Relaxed structures: Al0.25Ga0.75As/Al0.875Ga0.125As on Al0.875Ga0.125As(001)

Each layer is strained to the substrate's lattice, and an alloy is one quasirandom cell.

Bulk Al0.25Ga0.75As, strained in its (001) plane (4 Al, 16 As and 12 Ga atoms), relaxed in r2SCAN+rVV10:
32
Lattice="8.0101 0 0 0 8.0101 0 0 0 11.2917" pbc="T T T"
Al 0 0.001 0.705
Ga 4.008 0 0.706
Ga 4.007 4.005 0.705
Ga 8.009 4.005 0.703
As 2.002 0 2.117
As 2.002 4.005 2.118
As 6.008 4.006 2.119
As 6.01 8.009 2.119
Al 2.004 2.002 3.526
Ga 6.006 2.002 3.532
Al 2.004 6.008 3.526
Ga 6.006 6.008 3.533
As 0.002 2.003 4.94
As 4.003 2.004 4.941
As 0.001 6.007 4.938
As 4.004 6.006 4.94
Ga 4.008 4.007 6.353
Ga 8.007 4.007 6.353
Ga 4.008 8.008 6.352
Ga 8.007 8.008 6.353
As 2.002 0.001 7.763
As 6.007 0 7.766
As 2.004 4.004 7.762
As 6.006 4.005 7.764
Al 2.001 2.004 9.174
Ga 6.007 2.004 9.175
Ga 2.002 6.006 9.171
Ga 6.008 6.006 9.173
As 0 2.001 10.585
As 4.005 2.002 10.584
As 4.006 6.007 10.584
As 8.009 6.009 10.585

A superlattice of the two layers (28 Al, 48 As and 20 Ga atoms), relaxed in r2SCAN:
96
Lattice="8.0101 0 0 0 8.0101 0 0 0 33.9324" pbc="T T T"
Al 0.002 0.001 0.699
Ga 4.007 0 0.702
Ga 0 4.005 0.699
Ga 4.005 4.005 0.701
As 2 0 2.115
As 6.011 0 2.114
As 2.003 4.005 2.117
As 6.008 4.005 2.116
Al 2.004 2.001 3.523
Ga 6.006 2.002 3.531
Al 2.004 6.009 3.523
Ga 6.006 6.008 3.53
As 0.003 2.003 4.938
As 4.003 2.004 4.94
As 0.002 6.008 4.936
As 4.004 6.007 4.938
Ga 4.008 4.007 6.353
Ga 8.008 4.007 6.352
Ga 4.008 8.009 6.353
Ga 8.008 8.009 6.353
As 2.003 0.002 7.764
As 6.008 0 7.766
As 2.004 4.004 7.763
As 6.007 4.005 7.765
Al 2.001 2.004 9.174
Ga 6.007 2.004 9.178
Ga 2.002 6.006 9.172
Ga 6.008 6.006 9.175
As 0.001 2.001 10.587
As 4.004 2.003 10.585
As -0.001 6.01 10.587
As 4.006 6.008 10.586
Al 0.001 0.001 11.999
Ga 4.008 0 12
Ga 4.006 4.005 11.999
Ga 8.009 4.006 11.996
As 2.002 0 13.412
As 2.003 4.005 13.412
As 6.008 4.006 13.411
As 6.009 8.009 13.412
Al 2.003 2.003 14.819
Ga 6.006 2.003 14.826
Al 2.003 6.007 14.819
Ga 6.006 6.006 14.827
As 0.003 2.002 16.237
As 4.002 2.001 16.238
As 0.003 6.008 16.238
As 4.002 6.009 16.238
Al 8.007 4.005 17.647
Al 4.009 0 17.655
Al 8.008 0 17.65
Ga 4.007 4.005 17.651
As 2.002 0 19.064
As 6.009 0 19.068
As 1.999 4.005 19.066
As 6.011 4.005 19.069
Al 2.004 2.002 20.481
Al 6.006 2.002 20.481
Al 2.004 6.008 20.479
Al 6.006 6.008 20.48
As -0.001 2.003 21.896
As 4.006 2.002 21.897
As 0 6.007 21.894
As 4.005 6.008 21.895
Al 0 4.007 23.311
Al 4.004 4.007 23.311
Al 0.001 8.009 23.311
Al 4.005 8.008 23.311
As 2.003 0 24.727
As 6.007 0.003 24.726
As 2.002 4.004 24.725
As 6.008 4.002 24.724
Al 2.002 2.004 26.142
Al 6.008 2.004 26.145
Al 2.001 6.006 26.138
Ga 6.007 6.006 26.144
As 0 2.002 27.558
As 4.004 1.999 27.556
As 0.003 6.008 27.56
As 4.001 6.011 27.558
Al 4.007 0.001 28.977
Al 8.009 0.001 28.973
Ga 4.006 4.005 28.973
Al 8.008 4.004 28.97
As 6.008 0 30.391
As 2 4.006 30.39
As 6.009 4.005 30.39
As 2.002 8.009 30.39
Al 2.003 2.003 31.804
Al 6.007 2.003 31.803
Al 2.003 6.007 31.805
Al 6.007 6.007 31.804
As 4.005 2.002 33.215
As 8.009 2.001 33.215
As 4.006 6.008 33.215
As 8.009 6.009 33.215
